Relaxed structures: I4/mmm In(101) on P63/mmc PtSn(10-11)

8 cells of In(101) on 3 of PtSn(10-11), with [010] along [2-1-1-3]; the film is strained by +4.5% and +1.6% in the plane and −5.0% along its normal. The learned potential PET-MAD placed the film on the substrate, for up to three pairs of terminations. DFT then relaxed up to 6 Å on each side of the interface, with the rest of the substrate held and the rest of the film rigid, and the same atoms of each slab alone.

The interface (In40Pt24Sn24), relaxed in r2SCAN+rVV10:
88
Lattice="2.064 6.5315 0 -10.3201 6.5315 0 0 0 35.84" pbc="T T F"
Sn -2.06 1.332 6.643
Sn -8.252 7.864 6.643
Sn -4.124 7.864 6.643
Pt -4.123 3.107 6.959
Pt 0.005 3.107 6.959
Pt -6.187 9.639 6.959
Sn -6.188 4.75 7.084
Sn -2.06 4.75 7.084
Sn -8.252 11.282 7.084
Pt -0.002 0.631 8.28
Pt -6.194 7.163 8.28
Pt -2.066 7.163 8.28
Sn -4.126 3.113 9.599
Sn 0.002 3.113 9.599
Sn -6.19 9.645 9.599
Pt -6.191 4.928 9.864
Pt -2.063 4.928 9.864
Pt -8.255 11.46 9.864
Sn -8.254 6.724 10.069
Sn -4.126 6.724 10.069
Sn 0.002 6.725 10.069
Pt -2.064 2.618 11.33
Pt -8.256 9.149 11.33
Pt -4.128 9.149 11.33
Sn -6.178 5.065 12.575
Sn -2.079 5.05 12.587
Sn -8.256 11.594 12.585
Pt -4.117 6.845 12.811
Pt -8.256 6.857 12.794
Pt -0.011 6.852 12.821
Sn -0.008 2.095 13.068
Sn -6.187 8.638 13.07
Sn -2.064 8.631 13.105
Pt -4.155 4.533 14.31
Pt -0.02 4.544 14.279
Pt -6.159 11.102 14.273
Sn -8.268 7.03 15.53
Sn -4.088 7.001 15.554
Sn -0.021 6.965 15.625
Pt -0.012 2.23 15.778
Pt -6.176 8.838 15.768
Pt -2.054 8.779 15.856
Sn -8.259 10.584 15.945
Sn -2.06 4.039 16.003
Sn -6.188 4.053 16.129
Pt -6.195 6.479 17.162
Pt -8.218 12.908 17.321
Pt -2.1 6.365 17.399
In 0.158 2.279 18.53
In -5.816 8.893 18.508
In -2.55 8.857 18.583
In -4.394 5.835 18.965
In -8.045 6.392 19.05
In -8.07 10.754 19.029
In -2.006 4.106 19.117
In -0.004 6.616 19.11
In -4.448 8.68 21.268
In -3.364 2.844 21.544
In 0.271 4.01 21.468
In -2.187 6.245 21.534
In -7.649 8.063 21.526
In -0.601 0.899 21.592
In -5.536 5.344 21.63
In -6.633 11.207 21.615
In -1.286 2.493 24.111
In -3.608 4.942 24.111
In -0.254 5.759 24.111
In -9.284 6.575 24.111
In -5.93 7.392 24.111
In -2.576 8.208 24.111
In -8.252 9.841 24.111
In -4.898 10.657 24.111
In 0.593 1.971 26.621
In -5.084 3.604 26.621
In -1.73 4.42 26.621
In 1.625 5.236 26.621
In -7.406 6.053 26.621
In -4.051 6.869 26.621
In -0.697 7.686 26.621
In -6.373 9.319 26.621
In -0.877 0.623 29.248
In -3.199 3.073 29.248
In 0.155 3.889 29.248
In -5.521 5.522 29.248
In -2.167 6.339 29.248
In -7.843 7.971 29.248
In -4.489 8.788 29.248
In -6.812 11.237 29.248

The strained slab of I4/mmm In(101) alone (In40), relaxed in r2SCAN+rVV10:
40
Lattice="2.064 6.5315 0 -10.3201 6.5315 0 0 0 24" pbc="T T F"
In -5.075 3.525 6.866
In -1.721 4.341 6.866
In -7.397 5.974 6.866
In -4.043 6.791 6.866
In -0.689 7.607 6.866
In -9.719 8.424 6.866
In -6.365 9.24 6.866
In -8.687 11.689 6.866
In -3.191 2.996 9.491
In 0.164 3.813 9.491
In -5.513 5.446 9.491
In -2.159 6.262 9.491
In 1.196 7.079 9.491
In -7.835 7.895 9.491
In -4.481 8.711 9.491
In -6.803 11.161 9.491
In -1.311 2.469 11.996
In -3.633 4.918 11.996
In -0.279 5.735 11.996
In -9.309 6.551 11.996
In -5.955 7.368 11.996
In -2.601 8.184 11.996
In -8.277 9.817 11.996
In -4.923 10.633 11.996
In 0.568 1.947 14.507
In -5.108 3.58 14.507
In -1.754 4.396 14.507
In 1.6 5.213 14.507
In -7.43 6.029 14.507
In -4.076 6.845 14.507
In -0.722 7.662 14.507
In -6.398 9.295 14.507
In -0.902 0.6 17.134
In -3.224 3.049 17.134
In 0.13 3.865 17.134
In -5.546 5.498 17.134
In -2.192 6.315 17.134
In -7.868 7.947 17.134
In -4.514 8.764 17.134
In -6.836 11.213 17.134

The interface (In40Pt24Sn24), relaxed in r2SCAN+rVV10:
88
Lattice="2.064 6.5315 0 -10.3201 6.5315 0 0 0 36" pbc="T T F"
Pt -8.254 5.433 6.559
Pt -4.126 5.433 6.559
Pt 0.002 5.433 6.559
Sn -2.059 1.312 7.413
Sn -8.251 7.844 7.413
Sn -4.123 7.844 7.413
Pt -4.123 3.011 7.809
Pt 0.005 3.011 7.809
Pt -6.187 9.542 7.809
Sn -6.188 4.789 8.011
Sn -2.06 4.789 8.011
Sn -8.252 11.32 8.011
Pt 0 0.706 9.262
Pt -6.192 7.238 9.262
Pt -2.064 7.238 9.262
Sn -4.125 3.142 10.5
Sn 0.003 3.142 10.5
Sn -6.189 9.673 10.5
Pt -6.19 4.931 10.747
Pt -2.062 4.931 10.747
Pt -8.254 11.463 10.747
Sn -8.254 6.721 10.971
Sn -4.126 6.721 10.971
Sn 0.002 6.721 10.971
Pt -2.049 2.637 12.24
Pt -8.251 9.166 12.24
Pt -4.125 9.174 12.238
Sn -6.186 5.085 13.476
Sn -2.035 5.078 13.491
Sn -8.25 11.591 13.491
Pt -8.274 6.886 13.685
Pt -4.126 6.884 13.668
Pt 0.026 6.887 13.687
Sn -2.053 8.689 14.043
Sn 0.005 2.185 14.104
Sn -6.195 8.672 14.072
Pt -4.11 4.621 15.224
Pt -6.15 11.127 15.232
Pt 0.016 4.635 15.288
Sn -4.146 7.128 16.342
Sn -8.339 7.082 16.377
Sn 0.032 7.138 16.382
Pt -2.051 8.771 16.823
Sn -6.177 4.06 16.922
Pt -6.262 8.729 16.901
Sn -8.196 10.733 16.923
Pt 0.018 2.33 17.003
Sn -2.092 4.149 16.973
In -5.971 6.402 18.767
In -2.529 6.699 18.858
In -8.423 8.532 19.186
In -1.314 1.318 19.267
In -0.061 4.706 19.251
In -4.026 3.27 19.408
In -7.078 12.076 19.382
In -5.346 9.427 19.48
In -4.448 5.484 21.549
In -1.988 3.106 21.805
In -1.177 6.329 21.81
In -6.699 7.794 21.812
In -3.429 8.577 21.812
In -8.921 10.321 21.849
In 0.162 0.546 21.915
In -5.591 11.241 21.962
In -0.105 2.631 24.405
In -5.781 4.264 24.405
In -2.427 5.08 24.405
In 0.927 5.897 24.405
In -8.103 6.713 24.405
In -4.749 7.529 24.405
In -1.395 8.346 24.405
In -7.071 9.979 24.405
In -1.58 1.292 26.916
In -3.902 3.741 26.916
In -0.548 4.558 26.916
In -6.224 6.191 26.916
In -2.87 7.007 26.916
In -8.546 8.64 26.916
In -5.192 9.457 26.916
In -7.514 11.906 26.916
In -2.018 3.211 29.543
In -4.34 5.66 29.543
In -0.986 6.476 29.543
In -10.016 7.293 29.543
In -6.662 8.109 29.543
In -3.308 8.926 29.543
In -8.984 10.559 29.543
In -5.63 11.375 29.543
